Relaxed surfaces of NbSi (Pnma)

Miller indices refer to the conventional cell with roughly a = 6.6 Å, b = 3.7 Å, c = 5.0 Å. A slab's termination, or an adsorbate's site, needn't be the most stable one. Unless it was free, the lattice is the bulk crystal's, which may come from another functional.

A (210) slab (16 Nb and 16 Si atoms), relaxed in r2SCAN:
32
Lattice="5.0232 0 0 0 9.9438 0 0 0 22.9644" pbc="T T F"
Si 4.241 4.391 7.261
Si 3.294 9.363 7.261
Nb 3.099 1.961 7.827
Nb 4.436 6.933 7.827
Si 0.617 2.565 7.862
Si 1.894 7.537 7.862
Nb 1.818 4.905 8.185
Nb 0.693 9.877 8.185
Si 4.42 1.6 9.893
Si 3.115 6.572 9.893
Nb 4.382 4.217 10
Nb 3.153 9.188 10
Nb 1.893 2.179 10.44
Nb 0.618 7.15 10.44
Si 1.779 4.785 10.7
Si 0.733 9.757 10.7
Si 3.244 3.747 12.265
Si 4.291 8.719 12.265
Nb 4.405 1.382 12.524
Nb 3.13 6.354 12.524
Nb 0.641 4.316 12.965
Nb 1.871 9.288 12.965
Si 1.908 1.961 13.071
Si 0.603 6.933 13.071
Nb 3.205 3.627 14.779
Nb 4.33 8.599 14.779
Si 3.129 0.995 15.103
Nb 0.587 1.599 15.137
Si 4.406 5.967 15.103
Nb 1.925 6.571 15.137
Si 0.782 4.141 15.704
Si 1.73 9.113 15.704

A (210) slab with H added as an adsorbate (1 H, 32 Nb and 32 Si atoms), relaxed in r2SCAN with the first 32 atoms held:
65
Lattice="-10.0464 0 0 -5.0232 -9.9438 0 0 0 22.9644" pbc="T T F"
Si -10.828 -5.553 6.011
Si -5.805 -5.553 6.011
Si -6.753 -0.581 6.011
Si -1.73 -0.581 6.011
Nb -11.971 -7.983 6.577
Nb -6.948 -7.983 6.577
Si -9.429 -7.379 6.612
Si -4.406 -7.379 6.612
Nb -10.633 -3.011 6.577
Nb -5.61 -3.011 6.577
Si -8.152 -2.407 6.612
Si -3.129 -2.407 6.612
Nb -8.228 -5.038 6.935
Nb -3.205 -5.038 6.935
Nb -9.353 -0.067 6.935
Nb -4.33 -0.067 6.935
Si -10.65 -8.344 8.643
Si -5.627 -8.344 8.643
Si -6.931 -3.372 8.643
Si -1.908 -3.372 8.643
Nb -10.687 -5.727 8.75
Nb -5.664 -5.727 8.75
Nb -6.894 -0.755 8.75
Nb -1.871 -0.755 8.75
Nb -13.176 -7.765 9.19
Nb -8.153 -7.765 9.19
Nb -9.428 -2.793 9.19
Nb -4.405 -2.793 9.19
Si -8.267 -5.158 9.45
Si -3.244 -5.158 9.45
Si -9.314 -0.187 9.45
Si -4.291 -0.187 9.45
Si -11.826 -6.197 11.022
Si -6.806 -6.2 11.015
Si -5.756 -1.227 11.011
Si -0.734 -1.227 11.013
Nb -10.666 -8.559 11.27
Nb -5.646 -8.566 11.273
Nb -6.922 -3.592 11.276
Nb -1.894 -3.595 11.281
Nb -9.404 -5.62 11.715
Nb -4.383 -5.626 11.708
Nb -8.179 -0.656 11.713
Nb -3.156 -0.664 11.715
Si -13.173 -7.979 11.811
Si -8.146 -7.989 11.825
Si -9.444 -3.007 11.823
Si -4.424 -3.014 11.821
Nb -11.857 -6.333 13.541
Nb -6.822 -6.329 13.529
Nb -5.724 -1.344 13.525
Nb -0.701 -1.334 13.528
Si -11.968 -8.978 13.791
Si -10.669 -3.963 13.847
Si -6.934 -8.952 13.854
Nb -9.483 -8.301 13.9
Nb -4.448 -8.346 13.878
Si -5.641 -3.98 13.855
Nb -3.104 -3.363 13.89
Nb -8.116 -3.347 13.891
Si -9.18 -5.73 14.409
Si -4.228 -5.801 14.452
Si -8.333 -0.824 14.467
Si -3.315 -0.817 14.465
H -10.444 -6.874 14.96

A (210) slab with H added as an adsorbate (1 H, 32 Nb and 32 Si atoms), relaxed in r2SCAN with the first 32 atoms held:
65
Lattice="-10.0464 0 0 -5.0232 -9.9438 0 0 0 22.9644" pbc="T T F"
Si -10.828 -5.553 6.011
Si -5.805 -5.553 6.011
Si -6.753 -0.581 6.011
Si -1.73 -0.581 6.011
Nb -11.971 -7.983 6.577
Nb -6.948 -7.983 6.577
Si -9.429 -7.379 6.612
Si -4.406 -7.379 6.612
Nb -10.633 -3.011 6.577
Nb -5.61 -3.011 6.577
Si -8.152 -2.407 6.612
Si -3.129 -2.407 6.612
Nb -8.228 -5.038 6.935
Nb -3.205 -5.038 6.935
Nb -9.353 -0.067 6.935
Nb -4.33 -0.067 6.935
Si -10.65 -8.344 8.643
Si -5.627 -8.344 8.643
Si -6.931 -3.372 8.643
Si -1.908 -3.372 8.643
Nb -10.687 -5.727 8.75
Nb -5.664 -5.727 8.75
Nb -6.894 -0.755 8.75
Nb -1.871 -0.755 8.75
Nb -13.176 -7.765 9.19
Nb -8.153 -7.765 9.19
Nb -9.428 -2.793 9.19
Nb -4.405 -2.793 9.19
Si -8.267 -5.158 9.45
Si -3.244 -5.158 9.45
Si -9.314 -0.187 9.45
Si -4.291 -0.187 9.45
Si -11.828 -6.2 11.014
Si -6.806 -6.197 11.013
Si -5.759 -1.233 11.005
Si -0.744 -1.226 11.017
Nb -10.672 -8.573 11.257
Nb -5.648 -8.56 11.264
Nb -6.92 -3.593 11.274
Nb -1.892 -3.601 11.283
Nb -9.409 -5.618 11.719
Nb -4.382 -5.641 11.71
Nb -8.179 -0.657 11.711
Si -13.162 -7.989 11.816
Si -8.17 -7.975 11.821
Si -9.447 -3.006 11.821
Si -4.418 -3.021 11.818
Nb -3.165 -0.661 11.751
Nb -11.854 -6.332 13.53
Nb -6.843 -6.303 13.527
Nb -5.73 -1.378 13.5
Nb -0.708 -1.349 13.536
Si -6.874 -8.931 13.743
Si -11.913 -8.96 13.841
Nb -4.41 -8.338 13.899
Si -10.664 -3.984 13.854
Si -5.64 -3.98 13.865
Nb -8.122 -3.376 13.882
Nb -3.102 -3.359 13.896
Nb -9.421 -8.35 13.954
Si -8.321 -0.826 14.445
Si -9.26 -5.807 14.475
Si -4.231 -5.795 14.454
Si -3.299 -0.829 14.478
H -8.816 -9.498 15.453

A (210) slab with H added as an adsorbate (1 H, 32 Nb and 32 Si atoms), relaxed in r2SCAN with the first 32 atoms held:
65
Lattice="-10.0464 0 0 -5.0232 -9.9438 0 0 0 22.9644" pbc="T T F"
Si -10.828 -5.553 6.011
Si -5.805 -5.553 6.011
Si -6.753 -0.581 6.011
Si -1.73 -0.581 6.011
Nb -11.971 -7.983 6.577
Nb -6.948 -7.983 6.577
Si -9.429 -7.379 6.612
Si -4.406 -7.379 6.612
Nb -10.633 -3.011 6.577
Nb -5.61 -3.011 6.577
Si -8.152 -2.407 6.612
Si -3.129 -2.407 6.612
Nb -8.228 -5.038 6.935
Nb -3.205 -5.038 6.935
Nb -9.353 -0.067 6.935
Nb -4.33 -0.067 6.935
Si -10.65 -8.344 8.643
Si -5.627 -8.344 8.643
Si -6.931 -3.372 8.643
Si -1.908 -3.372 8.643
Nb -10.687 -5.727 8.75
Nb -5.664 -5.727 8.75
Nb -6.894 -0.755 8.75
Nb -1.871 -0.755 8.75
Nb -13.176 -7.765 9.19
Nb -8.153 -7.765 9.19
Nb -9.428 -2.793 9.19
Nb -4.405 -2.793 9.19
Si -8.267 -5.158 9.45
Si -3.244 -5.158 9.45
Si -9.314 -0.187 9.45
Si -4.291 -0.187 9.45
Si -11.828 -6.196 11.01
Si -6.809 -6.205 11.006
Si -5.757 -1.225 11.013
Si -0.73 -1.228 11.016
Nb -10.663 -8.555 11.26
Nb -5.641 -8.565 11.274
Nb -6.918 -3.597 11.275
Nb -1.889 -3.594 11.274
Nb -9.409 -5.639 11.74
Nb -4.386 -5.629 11.713
Nb -3.151 -0.665 11.719
Nb -8.17 -0.641 11.71
Si -13.161 -7.98 11.817
Si -8.136 -7.996 11.832
Si -9.435 -3.008 11.829
Si -4.423 -3.011 11.822
Nb -11.884 -6.305 13.517
Nb -6.822 -6.301 13.506
Nb -5.713 -1.322 13.529
Nb -0.694 -1.348 13.531
Si -11.945 -8.94 13.848
Si -6.91 -8.943 13.867
Nb -9.454 -8.321 13.926
Nb -4.433 -8.334 13.883
Si -10.662 -3.986 13.868
Si -5.646 -3.956 13.86
Nb -8.133 -3.391 13.913
Nb -3.093 -3.363 13.885
Si -4.247 -5.785 14.445
Si -9.234 -5.792 14.46
Si -8.314 -0.834 14.451
Si -3.297 -0.822 14.471
H -9.409 -7.127 15.471
